Relaxed structures from a DFT study of interstitial Cu in HfZrO4 (P21)

They can include metastable forms and reference structures, such as a clean host or a free molecule. Learned potentials proposed many of the starting structures, and made any amorphous part.

A periodic cell (CuHf16O64Zr16, charge +1), relaxed in r2SCAN:
97
Lattice="-0.0046 0 10.5321 10.0993 0 5.2652 -0.0023 10.1551 5.266" pbc="T T T"
O 2.17 0.739 1.908
Zr 1.19 2.566 2.463
Zr 3.867 0.032 2.79
O 2.891 3.258 3.374
O 0.197 1.278 3.862
O 5.235 1.284 3.858
O 0.193 6.351 3.873
O 0.193 3.818 4.062
O 2.86 0.733 4.569
O 7.909 0.736 4.559
O 2.84 5.847 4.621
Hf 3.871 2.523 5.123
Hf 1.172 0.005 5.428
Hf 6.241 0.013 5.435
Hf 1.143 5.082 5.452
O 2.193 3.286 5.968
O 7.246 3.268 5.971
O 2.2 8.372 5.985
O 4.864 1.268 6.462
O 9.898 1.282 6.475
O 4.839 6.354 6.494
O 4.865 3.807 6.68
O 2.157 0.715 7.179
O 7.217 0.705 7.184
O 2.141 5.781 7.189
O 7.187 5.775 7.223
Zr 1.172 2.544 7.723
Zr 6.242 2.543 7.735
Zr 1.192 7.624 7.742
Zr 6.229 7.624 7.753
Zr 3.86 5.07 8.037
Zr 8.926 0.018 8.064
Zr 8.909 5.09 8.088
O 2.892 3.23 8.591
O 7.95 3.248 8.615
O 7.949 8.32 8.609
O 2.891 8.369 8.611
O 5.223 1.239 9.098
O 0.184 1.272 9.131
O 0.129 6.36 9.129
O 5.188 6.346 9.152
O 0.162 3.809 9.316
O 5.275 3.772 9.328
O 0.198 8.89 9.331
O 5.264 8.904 9.32
O 2.693 5.946 9.733
O 2.842 0.683 9.804
O 7.903 0.744 9.83
O 7.903 5.836 9.839
Hf 3.873 2.419 10.291
Hf 3.89 7.693 10.344
Hf 8.934 2.54 10.36
Hf 8.935 7.636 10.365
Hf 1.151 0.006 10.712
Hf 0.973 5.106 10.675
Hf 6.258 5.072 10.7
Cu 3.49 4.865 11.04
O 2.177 3.231 11.195
O 7.262 3.292 11.239
O 7.256 8.365 11.239
O 2.212 8.371 11.252
O 4.87 1.272 11.715
O 9.905 1.274 11.729
O 9.887 6.358 11.74
O 4.85 6.385 11.759
O 9.906 3.815 11.93
O 4.873 8.897 11.913
O 9.924 8.895 11.936
O 4.876 3.841 11.971
O 2.141 5.727 12.444
O 7.213 0.713 12.452
O 7.187 5.796 12.463
Zr 6.233 2.54 13
Zr 1.188 7.624 13.002
Zr 6.23 7.64 13.003
Zr 8.923 0.005 13.321
Zr 8.882 5.085 13.316
Zr 3.855 10.131 13.295
Zr 3.877 5.104 13.533
O 7.92 3.244 13.879
O 2.911 8.277 13.873
O 7.934 8.334 13.884
O 5.269 6.371 14.467
O 5.236 3.817 14.641
O 0.205 8.891 14.592
O 5.244 8.892 14.593
O 7.907 5.804 15.122
Hf 8.904 2.524 15.624
Hf 8.902 7.646 15.622
Hf 3.886 7.656 15.667
Hf 6.235 5.086 16.001
Hf 6.236 10.147 15.965
O 7.234 8.353 16.511
O 9.853 6.377 17.023
O 9.888 3.827 17.185
O 4.866 8.896 17.206
O 9.922 8.893 17.193

A periodic cell (CuHf16O64Zr16, charge +3), relaxed in r2SCAN:
97
Lattice="-0.0046 0 10.5321 10.0993 0 5.2652 -0.0023 10.1551 5.266" pbc="T T T"
O 2.227 0.868 1.836
Zr 1.167 2.563 2.521
Zr 3.869 0.036 2.763
O 2.864 3.261 3.398
O 5.224 1.278 3.837
O 0.203 1.304 3.858
O 0.192 6.357 3.901
O 0.174 3.826 4.088
O 2.852 0.714 4.536
O 7.914 0.736 4.556
O 2.81 5.864 4.691
Hf 3.864 2.485 5.137
Hf 1.1 5.078 5.493
O 2.197 3.303 5.976
O 7.272 3.281 5.977
O 2.209 8.412 6.008
O 4.875 1.21 6.441
O 9.924 1.3 6.478
O 4.851 6.337 6.462
O 4.882 3.772 6.674
O 2.178 0.718 7.163
O 7.231 0.707 7.171
O 7.185 5.762 7.222
O 2.123 5.792 7.257
Zr 1.185 2.542 7.722
Zr 6.265 2.526 7.721
Zr 1.163 7.647 7.735
Zr 6.236 7.61 7.754
Zr 3.875 5.04 7.97
Zr 8.938 0.042 8.053
Zr 8.915 5.095 8.089
O 2.916 3.203 8.562
O 7.933 3.267 8.634
O 7.948 8.331 8.616
O 2.876 8.354 8.61
O 5.238 1.223 9.072
O 0.192 1.28 9.133
O 5.159 6.339 9.116
O 0.142 6.38 9.159
O 0.141 3.826 9.329
O 5.237 3.782 9.343
O 0.193 8.915 9.314
O 5.263 8.913 9.306
O 2.849 0.67 9.772
O 7.917 0.748 9.822
O 7.917 5.849 9.826
O 2.722 5.854 9.838
Hf 3.915 2.343 10.24
Hf 3.882 7.737 10.306
Hf 8.922 2.535 10.379
Hf 8.949 7.656 10.354
Hf 6.33 5.042 10.643
Hf 1.154 0.01 10.699
Hf 0.913 5.139 10.692
Hf 6.263 10.133 10.692
Hf 1.177 10.154 10.707
O 2.325 3.484 11.091
Cu 3.57 4.868 11.103
O 7.223 3.284 11.242
O 7.254 8.334 11.246
O 2.212 8.363 11.254
O 4.688 6.232 11.623
O 4.904 1.263 11.7
O 9.918 1.276 11.725
O 9.856 6.368 11.772
O 9.886 3.815 11.947
O 4.885 8.793 11.917
O 9.916 8.915 11.918
O 4.771 3.813 11.958
O 7.115 5.772 12.449
O 7.23 0.736 12.456
O 2.103 5.723 12.496
Zr 6.236 2.525 13.023
Zr 1.187 7.628 13.024
Zr 6.292 7.631 13.048
Zr 8.934 0.009 13.313
Zr 8.867 5.095 13.328
Zr 3.863 10.091 13.268
Zr 3.791 5.111 13.658
O 7.901 3.26 13.885
O 2.916 8.263 13.883
O 7.938 8.358 13.884
O 5.235 6.369 14.437
O 5.209 3.811 14.648
O 0.216 8.9 14.582
O 5.259 8.891 14.598
O 7.888 5.848 15.091
Hf 8.904 2.511 15.617
Hf 8.916 7.675 15.639
Hf 3.896 7.682 15.684
Hf 6.251 5.076 15.993
Hf 6.264 10.136 15.966
O 7.245 8.361 16.518
O 9.812 6.386 17.049
O 9.944 3.814 17.196
O 4.873 8.887 17.208
O 9.927 8.894 17.189

A periodic cell (CuHf16O64Zr16, charge +3, atomic moments summing to 1.8 μB), relaxed in r2SCAN:
97
Lattice="-0.0046 0 10.5321 10.0993 0 5.2652 -0.0023 10.1551 5.266" pbc="T T T"
O 2.21 0.829 1.85
Zr 1.181 2.563 2.5
Zr 3.866 0.032 2.768
O 2.877 3.265 3.396
O 5.222 1.277 3.845
O 0.197 1.294 3.85
O 0.228 6.345 3.856
O 0.177 3.819 4.075
O 2.851 0.719 4.544
O 7.905 0.737 4.548
O 2.827 5.854 4.643
Hf 3.858 2.484 5.143
Hf 1.17 0.003 5.424
Hf 1.119 5.069 5.475
O 2.203 3.303 5.978
O 7.269 3.275 5.992
O 2.205 8.4 5.992
O 4.869 1.232 6.453
O 9.917 1.298 6.473
O 4.845 6.339 6.48
O 4.89 3.781 6.708
O 2.165 0.709 7.16
O 7.226 0.715 7.167
O 2.139 5.798 7.226
O 7.198 5.784 7.23
Zr 1.181 2.534 7.719
Zr 6.26 2.521 7.735
Zr 1.169 7.645 7.725
Zr 6.231 7.622 7.755
Zr 3.87 5.047 7.991
Zr 8.931 0.032 8.052
Zr 8.918 5.094 8.086
O 2.892 3.216 8.58
O 7.91 3.289 8.647
O 7.951 8.33 8.609
O 2.877 8.358 8.61
O 5.224 1.239 9.083
O 0.184 1.27 9.128
O 5.165 6.344 9.138
O 0.131 6.365 9.12
O 0.134 3.802 9.309
O 0.187 8.901 9.313
O 5.264 8.913 9.303
O 5.178 3.807 9.411
O 2.836 0.667 9.773
O 7.903 0.758 9.811
O 2.696 5.881 9.817
O 7.926 5.851 9.835
Hf 3.877 2.343 10.272
Hf 3.891 7.737 10.315
Hf 8.921 2.538 10.371
Hf 8.941 7.652 10.352
Hf 0.894 5.105 10.637
Hf 1.147 0.008 10.701
Hf 6.323 5.063 10.676
Hf 6.248 10.151 10.689
O 2.262 3.401 11.131
Cu 3.512 4.891 11.149
O 7.239 3.301 11.249
O 7.254 8.347 11.238
O 2.206 8.358 11.252
O 4.889 1.256 11.701
O 9.909 1.276 11.717
O 4.742 6.293 11.69
O 9.876 6.363 11.738
O 9.899 3.814 11.937
O 4.88 8.843 11.903
O 9.913 8.909 11.913
O 4.814 3.82 12.008
O 7.221 0.728 12.441
O 2.191 5.664 12.427
O 7.139 5.794 12.462
Zr 6.237 2.517 13.014
Zr 6.26 7.645 13.02
Zr 1.171 7.68 13.012
Zr 8.92 0.013 13.308
Zr 8.863 5.084 13.307
Zr 3.856 10.108 13.272
Zr 3.917 5.078 13.675
O 7.901 3.256 13.883
O 2.916 8.258 13.869
O 7.925 8.35 13.883
O 5.288 6.373 14.478
O 0.215 8.895 14.571
O 5.245 8.896 14.587
O 5.234 3.801 14.687
O 7.923 5.812 15.119
Hf 8.89 2.505 15.617
Hf 8.905 7.658 15.625
Hf 3.895 7.678 15.68
Hf 6.272 5.08 16.026
Hf 6.256 10.136 15.958
O 7.241 8.357 16.511
O 9.872 6.387 17.035
O 9.925 3.822 17.195
O 4.869 8.887 17.201
O 9.918 8.902 17.183

A periodic cell (CuHf16O64Zr16, charge -1), relaxed in r2SCAN:
97
Lattice="-0.0046 0 10.5321 10.0993 0 5.2652 -0.0023 10.1551 5.266" pbc="T T T"
O 1.997 0.541 1.962
Zr 1.101 2.466 2.539
Zr 3.87 0.107 2.799
O 2.491 3.834 3.67
O 0.202 6.295 3.807
O 0.173 1.231 3.918
O 5.423 1.217 3.955
O 0.05 3.771 4.122
O 2.86 0.697 4.614
O 7.973 0.702 4.595
Hf 3.865 2.494 4.983
Hf 1.308 4.952 5.33
O 7.262 3.285 5.947
O 2.228 3.184 6.03
O 2.211 8.371 5.958
O 4.842 1.295 6.439
O 9.852 1.269 6.507
O 4.867 6.392 6.479
O 4.882 3.844 6.648
O 2.127 0.666 7.222
O 7.198 0.675 7.198
O 2.177 5.731 7.157
O 7.206 5.779 7.191
Zr 1.183 2.529 7.749
Zr 6.22 2.554 7.691
Zr 1.21 7.595 7.694
Zr 6.229 7.643 7.751
Zr 3.876 0.013 8.016
Zr 3.886 5.096 8.044
Zr 8.903 5.05 8.065
O 2.9 3.248 8.619
O 7.915 3.204 8.599
O 2.887 8.295 8.602
O 7.96 8.305 8.605
O 5.226 1.286 9.058
O 0.203 6.328 9.107
O 5.243 6.351 9.139
O 0.207 1.257 9.163
O 5.274 3.82 9.311
O 0.202 8.864 9.327
O 5.242 8.886 9.321
O 0.22 3.795 9.352
O 2.871 0.719 9.846
O 7.918 0.728 9.817
O 2.864 5.8 9.822
O 7.892 5.8 9.821
Hf 3.923 2.501 10.257
Hf 3.867 7.632 10.331
Hf 8.881 2.522 10.41
Hf 8.965 7.562 10.355
Hf 1.196 5.067 10.716
Hf 6.218 5.1 10.711
Hf 1.16 10.13 10.72
Hf 6.246 10.148 10.702
O 7.278 8.32 11.217
O 2.206 8.362 11.23
O 2.244 3.228 11.288
O 7.241 3.311 11.252
O 5.004 1.258 11.611
O 9.95 6.298 11.678
O 4.874 6.399 11.747
O 9.899 1.253 11.758
O 4.853 3.868 11.938
O 9.899 8.846 11.915
O 4.885 8.908 11.909
O 9.945 3.777 11.957
O 2.208 5.864 12.398
O 7.263 0.695 12.454
O 7.228 5.801 12.454
Cu 3.513 2.7 12.842
Zr 6.222 2.519 13.013
Zr 1.2 7.624 13.004
Zr 6.262 7.659 12.968
Zr 8.944 5.069 13.301
Zr 8.924 10.133 13.321
Zr 3.87 5.295 13.427
O 2.938 8.335 13.847
O 7.953 3.234 13.878
O 7.955 8.315 13.883
O 5.303 6.426 14.444
O 5.203 3.871 14.571
O 0.22 8.848 14.595
O 5.279 8.937 14.561
O 7.93 5.787 15.097
O 2.877 6.04 15.143
Hf 8.929 2.536 15.623
Hf 8.95 7.583 15.619
Hf 3.919 7.729 15.663
Hf 6.289 10.116 15.945
Hf 6.227 5.101 15.973
Hf 1.161 10.139 15.98
O 7.264 8.317 16.496
O 9.925 6.331 16.978
O 9.944 3.8 17.212
O 4.89 8.929 17.203
O 9.919 8.866 17.198
Zr 8.932 10.146 18.62

A periodic cell (CuHf16O64Zr16, charge -3), relaxed in r2SCAN:
97
Lattice="-0.0046 0 10.5321 10.0993 0 5.2652 -0.0023 10.1551 5.266" pbc="T T T"
O 1.905 0.398 2.006
Zr 1.147 2.472 2.452
Zr 3.84 0.12 2.766
O 2.492 3.819 3.614
O 0.183 6.303 3.787
O 0.195 1.251 3.928
O 5.465 1.191 4.011
O 0.033 3.799 4.097
O 2.882 0.684 4.62
O 7.984 0.684 4.596
Hf 3.917 2.497 4.99
Hf 1.299 4.943 5.302
Hf 1.166 0.001 5.437
O 2.177 8.332 5.925
O 2.217 3.181 5.992
O 7.242 3.28 5.963
O 4.843 1.291 6.474
O 9.841 1.259 6.468
O 4.843 6.391 6.469
O 4.871 3.841 6.649
O 2.154 5.718 7.143
O 2.124 0.675 7.22
O 7.204 0.68 7.202
O 7.188 5.786 7.207
Zr 1.173 2.547 7.733
Zr 6.195 2.556 7.714
Zr 1.196 7.606 7.672
Zr 6.206 7.649 7.744
Zr 3.869 0.033 8.036
Zr 8.896 5.045 8.044
Zr 3.862 5.082 8.046
Zr 8.961 0.013 8.052
O 2.897 3.229 8.585
O 7.89 3.212 8.605
O 2.884 8.264 8.582
O 7.946 8.301 8.59
O 0.205 1.268 9.145
O 5.219 1.283 9.09
O 0.171 6.349 9.082
O 5.226 6.347 9.122
O 0.182 3.822 9.278
O 5.241 3.818 9.307
O 0.196 8.874 9.315
O 5.234 8.876 9.312
O 7.919 0.734 9.812
O 2.848 5.806 9.796
O 7.869 5.795 9.819
O 2.852 0.704 9.883
Hf 3.84 2.51 10.345
Hf 3.859 7.63 10.317
Hf 8.944 7.551 10.339
Hf 8.883 2.536 10.389
Hf 1.166 5.077 10.686
Hf 6.192 5.071 10.701
Hf 6.25 10.142 10.719
O 2.067 3.29 11.105
O 7.221 3.309 11.245
O 7.253 8.298 11.201
O 2.197 8.367 11.21
O 5.01 1.24 11.616
O 9.94 6.291 11.652
O 4.867 6.395 11.72
O 9.89 1.262 11.753
O 9.927 3.78 11.92
O 4.752 3.858 11.867
O 9.85 8.827 11.89
O 4.868 8.91 11.915
O 7.261 0.668 12.446
O 2.195 5.872 12.374
O 7.203 5.797 12.454
Zr 6.167 2.501 13.016
Cu 3.576 2.603 12.977
Zr 1.2 7.618 12.982
Zr 6.251 7.652 12.965
Zr 8.922 5.054 13.287
Zr 3.871 5.229 13.397
O 2.914 8.371 13.843
O 7.929 3.261 13.898
O 7.94 8.34 13.871
O 5.279 6.434 14.43
O 5.274 3.909 14.617
O 0.202 8.845 14.58
O 5.268 8.935 14.55
O 7.911 5.817 15.092
O 2.846 6.043 15.11
Hf 8.911 2.558 15.607
Hf 8.936 7.597 15.603
Hf 3.899 7.715 15.635
Hf 6.277 10.127 15.931
Hf 6.222 5.119 15.975
Hf 1.127 10.123 15.975
O 7.247 8.314 16.484
O 9.888 6.349 16.976
O 9.862 3.821 17.15
O 4.865 8.922 17.179
O 9.918 8.877 17.184
Zr 8.925 10.151 18.612

A periodic cell (CuHf16O64Zr16, charge -3, atomic moments summing to 1.6 μB), relaxed in r2SCAN:
97
Lattice="-0.0046 0 10.5321 10.0993 0 5.2652 -0.0023 10.1551 5.266" pbc="T T T"
Zr 1.173 2.751 2.4
Cu 1.495 0.135 2.837
O 2.883 3.348 3.418
O 5.24 1.294 3.894
O 0.183 6.394 3.873
O 0.208 1.33 3.957
O 0.127 3.874 4.107
O 7.891 0.738 4.572
O 2.843 0.765 4.59
O 2.842 5.839 4.571
Hf 3.855 2.554 5.089
Hf 6.213 0.022 5.442
Hf 1.132 0.031 5.5
Hf 1.176 5.104 5.458
O 2.163 8.305 5.897
O 2.178 3.278 5.986
O 7.188 3.254 5.954
O 4.823 1.277 6.475
O 9.874 1.337 6.466
O 4.842 6.338 6.466
O 4.845 3.812 6.699
O 2.121 0.719 7.196
O 7.186 0.713 7.168
O 2.153 5.749 7.196
O 7.2 5.799 7.187
Zr 6.198 7.624 7.733
Zr 1.178 7.727 7.728
Zr 6.203 2.534 7.76
Zr 1.157 2.579 7.759
Zr 3.863 0.013 8.037
Zr 3.936 10.119 8.004
Zr 3.837 5.07 8.111
Zr 8.917 5.115 8.085
O 3.059 8.123 8.539
O 2.881 3.192 8.636
O 7.916 3.262 8.604
O 7.945 8.307 8.585
O 5.199 1.249 9.111
O 5.252 6.316 9.137
O 0.154 6.396 9.134
O 0.164 1.329 9.154
O 0.191 3.868 9.307
O 5.297 8.879 9.304
O 5.205 3.776 9.382
O 0.056 8.876 9.443
O 2.822 0.631 9.749
O 7.895 0.784 9.813
O 2.832 5.838 9.835
O 7.874 5.793 9.843
Hf 3.87 7.613 10.341
Hf 8.9 7.622 10.336
Hf 8.919 2.566 10.364
Hf 3.717 2.404 10.477
Hf 6.186 5.038 10.699
Hf 1.124 5.183 10.707
O 2.19 3.544 11.178
O 7.172 8.316 11.192
O 2.179 8.394 11.181
O 7.255 3.289 11.25
O 5.026 1.276 11.669
O 4.842 6.327 11.717
O 9.9 6.351 11.734
O 9.861 1.311 11.781
O 9.706 8.832 11.806
O 9.905 3.831 11.941
O 4.839 8.891 11.895
O 2.587 1.332 12.048
O 4.853 3.78 11.994
O 2.166 5.923 12.447
O 7.234 0.68 12.463
O 7.192 5.777 12.461
Zr 6.237 2.53 13.007
Zr 6.213 7.622 12.963
Zr 1.174 7.681 13.017
Zr 3.83 5.096 13.325
Zr 8.92 5.117 13.318
Zr 8.954 10.143 13.324
Zr 8.928 0.037 13.365
O 2.928 8.306 13.833
O 7.944 3.255 13.861
O 7.892 8.293 13.87
O 5.217 6.347 14.389
O 5.259 8.889 14.548
O 5.245 3.819 14.611
O 0.203 8.935 14.593
O 7.881 5.79 15.107
Hf 8.912 2.58 15.626
Hf 3.882 7.619 15.599
Hf 8.863 7.594 15.65
Hf 6.254 10.152 15.921
Hf 6.197 5.059 15.985
Hf 1.158 10.135 16.076
O 7.229 8.362 16.508
O 9.875 6.423 17.042
O 9.752 3.883 17.09
O 4.849 8.853 17.106
O 9.91 8.936 17.24

A periodic cell (CuHf16O64Zr16, charge -2, atomic moments summing to 0.8 μB), relaxed in r2SCAN:
97
Lattice="-0.0046 0 10.5321 10.0993 0 5.2652 -0.0023 10.1551 5.266" pbc="T T T"
O 1.99 0.499 1.975
Zr 1.093 2.474 2.523
Zr 3.875 0.102 2.803
O 2.502 3.829 3.672
O 0.201 6.3 3.801
O 0.192 1.22 3.947
O 5.442 1.2 3.99
O 0.043 3.788 4.124
O 2.875 0.683 4.63
O 7.978 0.696 4.598
Hf 3.887 2.489 4.983
Hf 1.312 4.945 5.323
O 2.231 3.179 6.027
O 7.26 3.287 5.957
O 2.205 8.358 5.952
O 4.846 1.295 6.464
O 9.848 1.253 6.49
O 4.865 6.391 6.475
O 4.884 3.846 6.647
O 2.129 0.667 7.226
O 7.205 0.679 7.204
O 2.176 5.727 7.152
O 7.206 5.787 7.197
Zr 1.186 2.534 7.749
Zr 6.22 2.558 7.697
Zr 1.207 7.596 7.69
Zr 6.231 7.647 7.748
Zr 3.878 0.027 8.031
Zr 3.885 5.094 8.043
Zr 8.906 5.047 8.057
O 2.91 3.244 8.61
O 7.91 3.209 8.602
O 2.893 8.277 8.599
O 7.962 8.304 8.603
O 5.236 1.289 9.079
O 0.198 6.327 9.101
O 5.246 6.351 9.133
O 0.208 1.259 9.159
O 0.221 3.799 9.328
O 5.274 3.824 9.296
O 0.207 8.858 9.327
O 5.246 8.878 9.325
O 7.918 0.733 9.819
O 2.869 5.8 9.815
O 7.894 5.803 9.819
O 2.868 0.73 9.857
Hf 3.911 2.525 10.288
Hf 3.868 7.629 10.332
Hf 8.886 2.527 10.406
Hf 8.966 7.559 10.355
Hf 1.198 5.063 10.713
Hf 6.215 5.094 10.707
Hf 1.163 10.139 10.722
Hf 6.252 10.146 10.716
O 2.213 3.268 11.239
O 7.239 3.312 11.247
O 7.274 8.311 11.215
O 2.208 8.359 11.228
O 4.988 1.245 11.614
O 9.954 6.294 11.671
O 4.88 6.402 11.738
O 9.895 1.257 11.768
O 9.947 3.777 11.95
O 4.818 3.877 11.874
O 9.889 8.836 11.913
O 4.884 8.91 11.918
O 2.21 5.872 12.396
O 7.258 0.682 12.453
O 7.225 5.799 12.455
Cu 3.533 2.643 12.917
Zr 6.186 2.512 13.006
Zr 1.203 7.625 13.004
Zr 6.265 7.655 12.971
Zr 8.936 5.054 13.303
Zr 8.948 10.152 13.327
Zr 3.874 5.255 13.413
O 7.947 3.248 13.896
O 7.956 8.328 13.88
O 2.928 8.364 13.855
O 5.294 6.427 14.437
O 5.239 3.888 14.594
O 0.218 8.849 14.596
O 5.28 8.936 14.559
O 7.926 5.804 15.097
O 2.866 6.048 15.127
Hf 8.927 2.544 15.619
Hf 8.952 7.586 15.616
Hf 3.915 7.724 15.653
Hf 6.284 10.125 15.944
Hf 6.228 5.107 15.972
Hf 1.161 10.142 15.987
O 7.266 8.32 16.491
O 9.92 6.338 16.98
O 9.915 3.816 17.177
O 4.889 8.922 17.197
O 9.924 8.87 17.2
Zr 8.929 10.151 18.622

A periodic cell (CuHf16O64Zr16, atomic moments summing to 0.8 μB), relaxed in r2SCAN:
97
Lattice="-0.0046 0 10.5321 10.0993 0 5.2652 -0.0023 10.1551 5.266" pbc="T T T"
O 2.174 0.753 1.91
Zr 1.195 2.576 2.452
Zr 3.877 0.062 2.788
O 2.904 3.254 3.362
O 0.206 1.27 3.86
O 5.246 1.295 3.871
O 0.188 6.348 3.875
O 0.209 3.818 4.057
O 2.866 0.746 4.578
O 7.91 0.733 4.565
O 2.843 5.834 4.603
Hf 3.879 2.539 5.127
Hf 1.175 0.011 5.435
Hf 6.243 0.01 5.445
Hf 1.154 5.077 5.459
O 2.183 3.271 5.958
O 7.252 3.271 5.96
O 2.199 8.352 5.995
O 4.867 1.268 6.467
O 9.903 1.274 6.474
O 4.854 6.368 6.501
O 4.858 3.807 6.66
O 2.151 0.714 7.189
O 7.228 0.687 7.186
O 2.14 5.757 7.197
O 7.189 5.774 7.223
Zr 1.166 2.538 7.721
Zr 6.253 2.535 7.715
Zr 1.226 7.581 7.781
Zr 6.215 7.623 7.756
Zr 8.94 0.006 8.066
Zr 3.856 5.015 8.132
Zr 8.901 5.082 8.091
O 2.91 3.172 8.564
O 8.003 3.215 8.587
O 7.948 8.315 8.613
O 2.892 8.437 8.609
O 5.229 1.221 9.106
O 0.182 1.265 9.134
O 0.064 6.351 9.113
O 5.198 6.363 9.175
O 5.423 3.708 9.267
O 0.171 3.81 9.307
O 5.265 8.92 9.321
O 0.195 8.877 9.355
O 2.574 6.119 9.726
O 2.845 0.69 9.823
O 7.91 0.732 9.836
O 7.898 5.822 9.838
Hf 3.901 2.474 10.285
Hf 3.872 7.723 10.34
Hf 8.935 2.536 10.35
Hf 8.934 7.622 10.373
Hf 0.97 5.116 10.675
Hf 6.225 5.061 10.686
Cu 3.508 4.907 10.907
O 2.164 3.257 11.198
O 7.278 3.289 11.243
O 7.253 8.355 11.24
O 2.22 8.411 11.28
O 4.877 1.286 11.72
O 9.903 1.273 11.732
O 9.887 6.346 11.737
O 4.805 6.384 11.767
O 9.905 3.811 11.923
O 4.877 8.902 11.926
O 4.89 3.831 11.973
O 9.937 8.875 11.962
O 2.131 5.737 12.439
O 7.212 0.705 12.457
O 7.165 5.796 12.453
Zr 6.243 2.542 13.003
Zr 1.184 7.622 13.008
Zr 6.22 7.636 13.006
Zr 8.862 5.079 13.301
Zr 3.845 10.139 13.318
Zr 3.874 5.101 13.489
O 7.937 3.234 13.877
O 2.901 8.285 13.886
O 7.922 8.337 13.886
O 5.25 6.363 14.454
O 5.244 3.823 14.624
O 0.199 8.886 14.608
O 5.239 8.881 14.604
O 7.875 5.806 15.11
Hf 8.914 2.522 15.625
Hf 8.885 7.638 15.623
Hf 3.887 7.641 15.678
Hf 6.211 5.09 16.009
Hf 1.165 10.147 15.991
Hf 6.228 10.151 15.965
O 7.227 8.354 16.515
O 9.847 6.378 17.018
O 9.88 3.828 17.174
O 4.86 8.907 17.21
O 9.918 8.89 17.207
Zr 8.917 10.153 18.594

A periodic cell (CuHf16O64Zr16, charge +2, atomic moments summing to 0.9 μB), relaxed in r2SCAN:
97
Lattice="-0.0046 0 10.5321 10.0993 0 5.2652 -0.0023 10.1551 5.266" pbc="T T T"
O 2.198 0.807 1.868
Zr 1.183 2.573 2.484
Zr 3.868 0.033 2.774
O 2.875 3.254 3.394
O 5.229 1.279 3.85
O 0.203 1.296 3.854
O 0.192 6.356 3.889
O 0.187 3.822 4.072
O 2.858 0.718 4.554
O 7.911 0.736 4.555
O 2.826 5.856 4.662
Hf 3.865 2.5 5.139
Hf 1.173 0.002 5.432
Hf 1.119 5.083 5.473
O 2.196 3.299 5.976
O 7.259 3.274 5.978
O 2.201 8.394 5.991
O 4.87 1.239 6.455
O 9.916 1.297 6.471
O 4.843 6.343 6.477
O 4.876 3.789 6.689
O 2.167 0.717 7.169
O 7.226 0.708 7.173
O 2.13 5.791 7.223
O 7.188 5.769 7.224
Zr 1.179 2.545 7.724
Zr 6.253 2.533 7.733
Zr 1.172 7.639 7.733
Zr 6.228 7.615 7.753
Zr 3.863 5.056 8.005
Zr 8.932 0.033 8.056
Zr 8.917 5.094 8.086
O 2.901 3.216 8.58
O 7.937 3.263 8.628
O 7.947 8.324 8.609
O 2.881 8.358 8.607
O 5.231 1.228 9.086
O 0.186 1.276 9.129
O 5.173 6.34 9.128
O 0.138 6.374 9.142
O 0.152 3.818 9.322
O 0.188 8.906 9.317
O 5.262 8.91 9.307
O 5.245 3.776 9.352
O 2.842 0.678 9.786
O 7.912 0.746 9.823
O 7.914 5.842 9.834
O 2.712 5.888 9.791
Hf 3.892 2.378 10.271
Hf 3.885 7.714 10.322
Hf 8.933 2.538 10.366
Hf 8.941 7.649 10.356
Hf 1.148 0.009 10.7
Hf 0.953 5.125 10.682
Hf 6.304 5.052 10.673
Hf 6.249 10.153 10.693
O 2.263 3.383 11.149
Cu 3.559 4.871 11.097
O 7.248 3.284 11.238
O 7.249 8.345 11.235
O 2.209 8.367 11.249
O 4.885 1.26 11.707
O 9.91 1.276 11.725
O 4.766 6.302 11.679
O 9.87 6.367 11.756
O 9.897 3.818 11.938
O 4.878 8.848 11.909
O 9.914 8.91 11.921
O 4.844 3.822 11.992
O 7.219 0.721 12.45
O 2.117 5.725 12.479
O 7.156 5.783 12.458
Zr 6.229 2.533 13.011
Zr 1.188 7.624 13.01
Zr 6.254 7.627 13.014
Zr 8.926 0.005 13.313
Zr 8.877 5.092 13.326
Zr 3.859 10.109 13.28
Zr 3.836 5.1 13.607
O 7.91 3.254 13.882
O 2.913 8.27 13.877
O 7.925 8.343 13.878
O 5.256 6.367 14.454
O 0.21 8.896 14.582
O 5.25 8.89 14.591
O 5.219 3.809 14.664
O 7.903 5.821 15.112
Hf 8.901 2.52 15.619
Hf 8.906 7.659 15.628
Hf 3.891 7.67 15.675
Hf 6.245 5.08 16.002
Hf 6.25 10.139 15.961
O 7.236 8.354 16.511
O 9.833 6.384 17.035
O 9.917 3.82 17.191
O 4.866 8.89 17.203
O 9.923 8.895 17.187
